Relaxed structures: amorphous Al45Ta40Si15 oxide

A learned potential made each cell by melting and quenching, and set its density. DFT then relaxed only the atoms.

A cell of the glass (Al13O55Si4Ta11), relaxed in r2SCAN:
83
Lattice="10.5304 0 0 0 10.5304 0 0 0 10.5304" pbc="T T T"
O 1.686 1.137 0.15
Si 2.018 6.543 0.056
O 1.012 7.817 0.281
Ta 9.775 8.498 0.422
O 10.519 3.342 0.461
O 3.551 6.92 0.518
Ta 6.156 1.125 0.625
Al 10.501 1.426 0.619
O 4.201 2.136 0.644
O 10.131 10.226 0.775
O 1.491 5.377 0.985
O 6.878 2.715 1.279
O 6.549 5.707 1.253
O 5.307 8.164 1.578
Si 0.801 4.093 1.658
Al 4.764 6.425 1.904
O 4.564 4.546 1.952
O 8.996 8.087 2.046
Al 3.645 3.05 2.11
Al 6.314 4.113 2.119
O 6.07 0.161 2.155
O 1.96 3.177 2.26
O 10.247 1.699 2.353
O 10.421 4.671 2.896
Al 5.662 9.214 3.02
O 4.363 2.116 3.378
O 2.192 6.122 3.674
O 4.802 6.622 3.66
O 6.629 3.726 3.803
Al 8.792 8.447 3.779
O 4.28 9.718 3.944
Ta 0.031 0.969 3.989
O 9.55 10.004 3.999
O 7.07 8.86 4.118
O 1.816 0.311 4.177
Ta 0.493 5.732 4.353
O 9.889 7.156 4.373
Ta 5.513 2.602 4.751
Si 3.159 10.248 4.924
O 4.101 4.156 5.043
Ta 3.724 5.935 5.035
O 6.446 0.948 5.059
O 9.707 2.083 5.18
O 10.475 4.632 5.84
O 3.586 1.039 5.923
O 2.778 9.063 5.943
Ta 7.158 9.939 6.037
O 1.892 6.039 6.06
O 8.713 8.824 6.204
Al 10.232 3.029 6.592
O 5.899 3.094 6.612
O 4.582 6.583 6.558
O 1.204 2.06 6.712
O 5.883 8.991 6.933
Si 2.586 1.456 7.164
O 7.784 0.456 7.465
Al 9.666 8.241 7.544
O 8.708 3.095 7.625
Ta 0.729 5.818 7.581
O 9.517 6.474 7.646
O 0.89 8.034 7.618
Al 2.401 8.908 7.619
Al 5.097 7.671 7.795
O 2.387 0.098 8.148
Ta 6.868 3.368 8.127
O 3.349 2.308 8.348
O 0.337 4.062 8.277
O 6.257 5.143 8.484
O 3.686 8.3 8.683
Al 8.542 0.265 9.029
O 9.355 9.215 8.992
O 1.933 6.063 9.053
O 6.149 2.139 9.267
Al 9.64 3.381 9.374
O 5.924 7.469 9.429
O 9.571 1.6 9.586
Ta 3.268 1.114 9.85
O 8.182 4.324 9.813
Ta 7.194 5.968 10.002
O 8.661 7.034 10.134
O 4.514 10.224 10.298
O 7.434 0.048 10.354
Al 4.62 8.377 10.392

A cell of the glass (Al11O52Si4Ta11), relaxed in r2SCAN:
78
Lattice="10.3449 0 0 0 10.3449 0 0 0 10.3449" pbc="T T T"
Ta 2.086 6.498 0.013
O 2.183 4.619 0.109
O 8.873 1.858 0.243
Ta 7.965 0.175 0.332
Si 10.108 2.899 0.267
O 9.569 9.532 0.371
O 6.12 1.451 0.489
O 3.711 1.962 0.517
O 2.637 8.402 0.745
Ta 5.384 5.764 0.888
O 0.57 7.076 1.053
O 5.525 7.69 1.334
Al 2.098 1.936 1.387
O 1.527 0.296 1.58
O 3.585 6.145 1.613
Ta 0.717 8.953 1.552
O 0.399 2.875 1.88
Ta 4.893 1.403 1.974
O 7.433 10.006 2.068
Ta 3.947 8.088 2.27
O 6.164 5.057 2.358
O 4.451 10 2.45
O 3.214 2.279 2.886
O 9.83 9.265 2.998
O 8.367 3.635 3.123
O 1.854 8.064 3.114
O 5.689 2.459 3.316
Si 8.402 9.923 3.388
Ta 9.88 2.576 3.631
O 8.662 1.132 3.808
O 4.315 7.392 3.961
Ta 6.764 4.101 4.061
O 0.876 1.176 4.313
O 9.982 7.007 4.44
Al 3.944 2.937 4.465
Si 1.241 7.336 4.451
O 4.752 4.561 4.554
O 7.717 9.169 4.589
O 2.036 5.901 4.721
O 7.474 5.657 4.946
O 0.044 3.69 4.972
Al 3.845 6.044 4.975
O 7.104 3.014 5.536
O 1.443 8.553 5.549
O 2.669 3.283 5.702
Ta 0.99 0.038 5.772
O 4.706 1.91 5.779
Ta 8.894 6.441 5.915
Al 1.333 4.436 5.989
Al 8.113 9.57 6.225
O 9.65 0.055 6.478
O 0.207 5.784 6.569
O 3.633 6.426 6.648
Al 6.265 1.946 6.664
O 6.843 0.258 6.829
O 8.395 7.941 6.837
O 2.16 0.792 6.955
Al 3.431 2.011 7.002
O 8.505 5.244 7.705
O 5.809 5.777 7.676
O 1.089 3.916 7.76
O 5.098 8.365 7.752
Si 4.546 6.876 7.87
Al 5.771 9.889 8.107
O 6.464 2.904 8.216
O 4.778 0.968 8.251
Al 10.252 5.157 8.329
O 3.596 3.072 8.407
Ta 6.913 4.785 8.718
O 0.972 6.471 8.901
Al 2.101 3.504 9.122
O 7.037 9.729 9.33
Al 4.993 2.378 9.444
O 3.93 6.574 9.355
O 9.677 4.224 9.836
O 1.184 2.266 10.054
O 5.417 4.116 10.112
O 7.004 6.027 10.108

A cell of the glass (Al12O51Si4Ta10), relaxed in r2SCAN:
77
Lattice="10.2737 0 0 0 10.2737 0 0 0 10.2737" pbc="T T T"
O 5.047 4.251 0.188
O 7.671 7.948 0.317
O 5.307 9.36 0.303
O 2.685 8.722 0.36
Al 1.614 3.885 0.559
O 7.443 0.642 0.748
O 10.114 4.298 0.696
O 7.817 3.417 0.934
O 5.075 6.868 0.991
Al 4.355 5.275 1.331
O 1.976 2.308 1.443
O 2.55 5.031 1.577
Al 6.771 7.104 1.577
Ta 4.09 8.616 1.651
O 5.239 2.23 2.141
Ta 7.064 1.824 2.168
O 7.989 5.936 2.191
Al 3.567 1.735 2.274
Ta 8.86 4.315 2.294
O 3.752 0.018 2.395
O 9.247 2.082 2.446
O 6.256 8.28 2.763
Ta 0.695 1.825 3.031
O 4.911 5.149 2.978
O 0.771 6.91 2.964
O 0.937 10.224 2.979
Al 1.679 5.41 3.099
O 3.503 7.542 3.122
O 0.372 4.151 3.188
O 7.127 0.527 3.46
O 7.379 3.558 3.463
O 2.655 2.337 3.758
Ta 0.56 8.51 3.847
Al 7.29 9.098 3.884
O 9.018 8.668 3.962
Al 5.951 4.388 4.141
Al 4.193 6.394 4.329
O 2.767 5.198 4.466
O 0.255 1.88 4.847
O 5.911 5.955 4.995
O 4.848 3.499 5.212
Ta 3.026 3.276 5.394
O 1.378 8.271 5.464
O 6.819 8.681 5.55
O 8.241 0.859 5.926
O 4.081 7.25 5.976
Si 9.467 1.937 6.08
O 5.356 0.568 6.238
O 8.805 3.386 6.165
O 3.069 1.71 6.454
O 1.716 3.964 6.598
O 7.822 6.148 6.74
Ta 6.109 6.91 6.735
Al 2.5 7.627 6.762
Ta 6.948 10.112 6.853
O 0.072 1.33 7.291
Al 8.507 4.66 7.294
O 1.695 6.336 7.604
Ta 4.37 1.325 7.803
Si 1.324 4.818 7.943
O 2.798 8.892 7.92
O 4.907 3.023 8.044
O 5.451 5.77 7.994
O 6.507 8.46 7.993
O 9.971 4.626 8.285
O 6.102 0.613 8.527
O 8.513 10.08 8.468
Si 9.889 0.713 8.721
O 7.542 4.066 8.687
Al 5.756 4.294 8.93
O 2.056 4.142 9.207
O 3.269 0.727 9.256
Si 2.359 9.615 9.276
O 0.781 10.027 9.32
O 9.597 1.972 9.647
Al 8.963 3.576 9.727
Ta 6.981 9.483 9.831

A cell of the glass (Al13O55Si4Ta11), relaxed in r2SCAN:
83
Lattice="10.5304 0 0 0 10.5304 0 0 0 10.5304" pbc="T T T"
Al 6.696 1.773 0.067
O 8.529 5.276 0.095
O 6.941 0.025 0.205
O 8.189 2.651 0.439
Ta 4.272 4.376 0.352
O 3.4 6.08 0.415
O 1.071 0.581 0.786
Ta 9.867 1.47 0.799
O 4.51 9.203 0.782
Ta 2.745 10.078 0.775
O 5.429 2.599 1.106
O 0.234 3.43 1.061
Ta 6.38 9.047 1.111
O 2.032 8.321 1.31
O 2.905 3.69 1.588
Ta 7.215 4.734 1.619
Si 2.459 6.773 1.574
O 1.232 5.705 1.849
O 3.463 0.751 1.95
Si 1.424 4.093 2.116
O 5.461 5.243 2.152
O 9.195 0.827 2.339
O 8.104 9.006 2.259
Al 4.974 1.482 2.486
O 8.016 6.139 2.539
O 6.201 0.227 2.588
O 6.008 7.881 2.836
O 7.54 3.497 2.948
O 3.315 6.747 2.947
Al 7.847 0.077 3.287
O 1.218 3.594 3.654
Ta 8.064 7.7 3.752
Ta 4.918 6.724 3.875
O 5.215 2.26 4.132
O 9.787 7.498 4.297
Al 6.939 2.817 4.401
O 7.768 1.308 4.648
O 3.633 0.019 4.697
O 7.819 9.441 4.726
O 5.172 5.195 4.931
O 1.436 5.818 4.867
O 6.979 6.81 5.109
O 1.749 8.681 5.15
Si 1.262 4.281 5.189
Al 0.717 7.315 5.237
O 4.301 7.988 5.168
Al 4.557 1.257 5.441
Si 3.217 9.2 5.469
O 7.37 3.795 5.828
O 10.304 3.906 5.889
Al 7.581 0.144 6.049
O 2.342 3.81 6.278
O 5.846 0.442 6.406
Ta 6.403 5.439 6.513
O 0.254 7.051 6.927
O 3.96 1.894 7
O 8.582 1.586 7.132
O 3.276 9.642 7.086
Ta 9.012 3.443 7.153
O 5.011 4.607 7.347
Al 3.584 3.575 7.483
O 8.19 9.688 7.504
O 0.534 0.215 7.6
O 7.919 4.879 7.913
O 6.568 6.864 7.885
Al 9.442 0.312 8.106
Ta 4.824 0.39 8.186
Al 1.911 9.958 8.185
Al 7.249 8.454 8.495
O 5.757 9.417 8.54
Ta 0.114 7.253 8.713
O 9.921 3.378 8.774
O 8.812 7.511 8.944
O 5.791 1.671 9.081
O 1.316 8.611 9.155
O 3.546 3.749 9.298
O 3.13 0.126 9.404
Al 7.368 6.019 9.412
O 0.537 5.692 9.593
O 9.366 0.519 9.83
Al 10.012 4.427 10.21
O 6.1 4.921 10.272
O 6.844 7.732 10.323

A cell of the glass (Al11O52Si4Ta11), relaxed in r2SCAN:
78
Lattice="10.3449 0 0 0 10.3449 0 0 0 10.3449" pbc="T T T"
O 1.238 5.847 0.082
O 6.411 6.798 0.136
O 2.517 0.534 0.337
Al 7.979 7.417 0.343
O 7.837 9.196 0.354
O 6.591 4.185 0.521
O 4.168 5.399 0.609
Si 5.715 5.542 0.798
Ta 8.209 3.243 0.938
Al 6.693 0.001 0.971
O 2.099 3.532 1.092
Al 10.241 5.656 1.216
O 7.553 1.523 1.287
O 4.599 2.249 1.364
O 9.905 3.974 1.739
O 9.028 6.936 1.681
O 6.02 9.186 2.215
O 5.805 6 2.476
O 0.303 1.397 2.567
Ta 1.301 2.994 2.664
O 7.638 3.654 2.825
O 0.768 6.538 2.794
O 9.31 9.492 2.839
Al 4.428 2.282 3.056
O 2.787 2.141 3.402
Ta 9.68 7.76 3.419
O 3.477 5.724 3.469
Ta 6.042 7.891 3.513
Si 4.955 5.273 3.737
O 5.696 1.281 3.759
O 5.163 3.695 3.841
O 7.773 7.659 3.866
O 1.148 4.244 4.045
Al 1.862 5.821 4.027
Ta 10.102 0.423 4.126
O 8.744 1.724 4.31
Ta 7.144 2.662 4.282
O 0.837 8.955 4.325
O 5.718 6.11 4.91
O 5.445 8.901 4.917
Al 5.406 0.265 5.207
O 1.047 1.24 5.275
O 9.772 7.102 5.252
O 2.16 6.853 5.468
O 7.286 3.893 5.594
O 3.827 0.687 5.699
O 9.147 9.966 5.721
O 6.802 0.987 5.965
Ta 0.902 8.027 6.056
Al 6.499 5.262 6.346
Ta 2.403 1.448 6.594
O 2.897 3.207 6.591
Si 8.17 0.491 6.712
O 1.521 9.537 7.099
O 8.906 1.85 7.196
O 5.256 4.753 7.329
O 7.835 5.943 7.269
O 0.544 6.877 7.741
Al 3.752 4.202 7.763
O 10.061 4.11 7.891
O 7.791 9.919 7.949
O 0.985 1.734 8.181
O 3.279 0.75 8.28
Si 9.89 2.521 8.279
Ta 9.287 5.802 8.343
O 2.794 5.419 8.573
Al 1.808 6.752 9.031
Ta 1.726 10.071 9.106
O 8.947 7.592 9.208
Al 8.746 9.354 9.221
O 3.723 3.237 9.286
O 2.316 8.345 9.412
O 10.289 10.02 9.532
O 9.163 2.53 9.733
O 5.511 0.381 10.059
Ta 4.045 1.504 10.117
O 8.911 5.246 10.125
Al 2.799 4.619 10.257

A cell of the glass (Al12O51Si4Ta10), relaxed in r2SCAN:
77
Lattice="10.2737 0 0 0 10.2737 0 0 0 10.2737" pbc="T T T"
O 4.279 1.772 0.434
O 2.817 7.977 0.355
Ta 4.664 8.184 0.514
O 9.347 4.742 0.557
O 6.721 7.71 0.639
Si 1.378 7.711 1.092
O 6.748 1.365 1.276
O 9.094 1.569 1.339
Ta 3.039 3.443 1.399
O 4.821 9.649 1.579
O 1.26 3.784 1.83
O 1.003 9.04 1.898
Al 5.035 1.086 2.004
O 4.619 6.938 1.971
Ta 10.14 5.275 2.172
O 1.391 6.467 2.162
O 8.962 6.772 2.28
Al 7.517 7.725 2.283
O 7.853 9.394 2.606
O 3.533 1.822 2.721
O 3.885 4.508 2.748
Ta 7.994 0.927 2.79
Ta 4.966 5.86 3.495
Al 0.962 9.466 3.541
O 6.077 1.208 3.575
O 6.455 4.631 3.596
O 9.333 4.52 3.658
O 6.534 7.265 3.766
O 9.857 0.274 3.857
O 8.471 2.21 4.204
Al 2.809 1.67 4.295
O 2.399 10.213 4.408
O 1.227 2.278 4.715
Ta 7.771 4.121 4.891
O 1.008 8.242 4.851
O 4.152 6.277 5.116
Al 5.652 1.622 5.312
Ta 9.947 1.515 5.381
O 3.963 2.342 5.448
Al 7.071 7.368 5.489
O 8.604 8.213 5.731
O 6.62 3.004 5.808
O 7.658 5.721 5.826
Al 10.132 7.307 5.77
O 0.426 5.692 5.855
Al 1.996 9.329 5.932
O 5.617 0.215 6.247
O 9.531 3.361 6.264
O 8.46 0.603 6.448
O 0.631 0.121 6.531
O 5.744 7.73 6.62
Si 0.452 4.383 6.769
O 3.341 8.671 6.807
Al 3.518 3.179 7.012
O 1.829 3.65 7.019
O 4.455 4.695 7.22
Ta 4.153 6.489 7.179
Al 4.951 9.31 7.229
O 0.163 7.946 7.455
Ta 9.046 9.471 7.487
O 2.455 6.434 7.91
O 3.88 1.919 8.131
O 10.235 5.091 8.302
O 7.678 8.497 8.295
Al 0.881 6.748 8.55
O 7.737 5.714 8.966
O 5.1 7.12 8.969
O 4.744 9.809 9.036
O 9.095 0.269 9.11
O 6.387 1.502 9.063
O 8.577 3.141 9.078
Si 4.775 1.217 9.235
Al 6.916 7.199 9.202
Si 8.909 4.71 9.297
Ta 8.051 1.573 9.969
O 0.441 7.261 10.123
O 3.344 4.393 10.239
